Computed properties of CuAgGeS2Te (Cm)

CuAgGeS2Te was derived from Ag2GeS2Te (Imm2; itself a constructed crystal) by replacing 50% of the Ag by Cu in an ordered pattern.

r2SCAN: meta-GGA DFT (our DFT code), gave the structure
HSE06: hybrid DFT (VASP), at the r2SCAN geometry
PBEsol: plane-wave DFT (our DFT code), relaxed for itself

Computing times, on virtual CPUs of a shared AMD EPYC server
Method | k-points | One run
r2SCAN (our DFT code) | 7×7×5 | 1.8 min on 1 CPU
PBEsol (our DFT code) | 7×7×5 | 93 s on 1 CPU
mBJ (VASP) | 7×7×5 | not given
HSE06 (VASP) | 4×4×3 | not given
r2SCANh (our DFT code) | 4×4×3 | 1.7 min on 1 CPU
One run is the wall time to compute the 6-atom cell from scratch, at fixed geometry with those k-points, plus any analysis of its bands, orbitals and charges, which differs between methods. Semilocal runs correct the energies, forces and stresses of r2SCANh (our DFT code) for a coarse k-mesh, and a single run's time leaves them out.

Spin-orbit coupling is left out of the properties listed below, though the crystal holds Te. The formation energy's elemental references include the S8 molecule.

The crystal is monoclinic (Cm). Its primitive cell in POSCAR format:
CuAgGeS2Te
1.0
5.8138 2.896 -2.0077
5.814 2.8958 2.0074
0.1133 -5.8363 -0.0003
S Ge Cu Ag Te
2 1 1 1 1
Direct
0.1698 0.1698 0.4142
0.8442 0.8442 0.1495
0.0017 0.0017 0.083
0.3171 0.3171 0.2983
0.6828 0.6828 0.7024
0.4843 0.4843 0.7745

Cu has 3 S at 2.27 to 2.29 and 1 Te at 2.70 Å; Ag has 3 S at 2.55 to 2.58 and 1 Te at 2.78 Å; Ge has 2 S at 2.21 to 2.24 and 2 Te at 2.64 Å.

Band gap (eV): r2SCAN gives 0.50, HSE06 gives 1.19, PBEsol gives 0.16
Formation energy (eV/atom): r2SCAN gives −0.279, PBEsol gives −0.211
Volume per atom (Å³): r2SCAN gives 22.93, PBEsol gives 22.22
Bulk modulus (GPa): PBEsol gives 66
Harmonic-mean electron mass (m_e): r2SCAN gives 0.118
Harmonic-mean hole mass (m_e): r2SCAN gives 0.26

In r2SCAN the gap is direct; the valence edge is mainly S p and Cu d.

At 0 K, r2SCAN finds no imaginary vibration at the zone centre.